Relaxed surfaces of Nb (Im-3m)

Miller indices refer to the conventional cell with roughly a = 3.3 Å. A slab's termination, or an adsorbate's site, needn't be the most stable one. Unless it was free, the lattice is the bulk crystal's, which may come from another functional.

A (100) slab (Nb6), relaxed in r2SCAN:
6
Lattice="3.3023 0 0 0 3.3023 0 0 0 23.0358" pbc="T T F"
Nb 0 0 7.566
Nb 1.651 1.651 9.023
Nb 0 0 10.644
Nb 1.651 1.651 12.392
Nb 0 0 14.013
Nb 1.651 1.651 15.47

A (100) slab with CO added as an adsorbate (CNb24O), relaxed in r2SCAN with the first 12 atoms held:
26
Lattice="6.6046 0 0 0 6.6046 0 0 0 23.0358" pbc="T T F"
Nb 0 0 6.316
Nb 3.302 0 6.316
Nb 0 3.302 6.316
Nb 3.302 3.302 6.316
Nb 1.651 1.651 7.773
Nb 4.953 1.651 7.773
Nb 1.651 4.953 7.773
Nb 4.953 4.953 7.773
Nb 0 0 9.394
Nb 3.302 0 9.394
Nb 0 3.302 9.394
Nb 3.302 3.302 9.394
Nb 1.621 1.632 11.108
Nb 4.973 1.638 11.146
Nb 1.622 4.974 11.108
Nb 4.974 4.968 11.146
Nb 3.299 3.304 12.591
Nb 3.291 0.002 12.762
Nb 6.593 0.002 12.807
Nb 6.595 3.304 12.769
Nb 1.753 1.71 14.287
Nb 4.814 1.769 14.35
Nb 4.815 4.842 14.349
Nb 1.752 4.899 14.286
C 3.136 3.305 14.954
O 4.322 3.307 15.743
